Relaxed crystal structures

Bi5V2O12 (C2), relaxed in r2SCAN+U:
{"group": "C2", "cell": {"a": 12.527, "b": 6.048, "c": 7.433, "beta": 107.02}, "sites": [["Bi", "2a", 0, 0, 0], ["Bi", "4c", 0.1853, 0.4959, 0.8571], ["Bi", "4c", 0.1881, 0.4968, 0.33], ["V", "2b", 0, 0.2025, 0.5], ["V", "2b", 0, 0.7362, 0.5], ["O", "4c", 0.0006, 0.0115, 0.6774], ["O", "4c", 0.0015, 0.4975, 0.3229], ["O", "4c", 0.1473, 0.259, 0.0756], ["O", "4c", 0.1497, 0.2609, 0.574], ["O", "4c", 0.1513, 0.7445, 0.0753], ["O", "4c", 0.1517, 0.7477, 0.5772]]}

V2(PO4)F (I41/amd), relaxed in r2SCAN+U:
{"group": "I4_1/amd", "origin": 2, "cell": {"a": 5.415, "c": 12.983}, "sites": [["V", "8c", 0, 0, 0], ["F", "4a", 0, 0.75, 0.125], ["P", "4b", 0, 0.25, 0.375], ["O", "16h", 0, 0.4862, 0.3089]]}

CaVSiO4F (C2/c), relaxed in r2SCAN+U:
{"group": "C2/c", "cell": {"a": 6.549, "b": 8.732, "c": 7.225, "beta": 114.85}, "sites": [["Ca", "4e", 0, 0.1594, 0.25], ["V", "4b", 0, 0.5, 0], ["Si", "4e", 0, 0.8137, 0.25], ["F", "4e", 0, 0.4134, 0.25], ["O", "8f", 0.1854, 0.0678, 0.9093], ["O", "8f", 0.3939, 0.209, 0.3764]]}

CaVHSiO4 (C2/c), relaxed in r2SCAN+U:
{"group": "C2/c", "cell": {"a": 6.505, "b": 8.695, "c": 6.703, "beta": 112.98}, "sites": [["Ca", "4e", 0, 0.1681, 0.25], ["V", "4b", 0, 0.5, 0], ["Si", "4e", 0, 0.8199, 0.25], ["H", "4e", 0, 0.4293, 0.25], ["O", "8f", 0.1861, 0.0643, 0.9157], ["O", "8f", 0.3972, 0.2137, 0.3899]]}

V4(BO4)(PO4) (F-43m), relaxed in r2SCAN+U:
{"group": "F-43m", "cell": {"a": 8.034}, "sites": [["V", "16e", 0.6284, 0.6284, 0.6284], ["B", "4a", 0, 0, 0], ["P", "4c", 0.25, 0.25, 0.25], ["O", "16e", 0.8904, 0.8904, 0.8904], ["O", "16e", 0.3608, 0.3608, 0.3608]]}

BaVSi2O6 (I4/m), relaxed in r2SCAN+U:
{"group": "I4/m", "cell": {"a": 7.195, "c": 11.114}, "sites": [["Ba", "4d", 0, 0.5, 0.25], ["V", "4e", 0, 0, 0.1166], ["Si", "8h", 0.2622, 0.2916, 0], ["O", "8h", 0.4825, 0.2374, 0], ["O", "16i", 0.1732, 0.2169, 0.1239]]}

MgV3Si2O8 (R-3m), relaxed in r2SCAN+U:
{"group": "R-3m", "cell": {"a": 5.734, "c": 14.522}, "sites": [["Mg", "3a", 0, 0, 0], ["V", "9d", 0.5, 0, 0.5], ["Si", "6c", 0, 0, 0.3748], ["O", "6c", 0, 0, 0.2611], ["O", "18h", 0.1764, 0.8236, 0.0792]]}
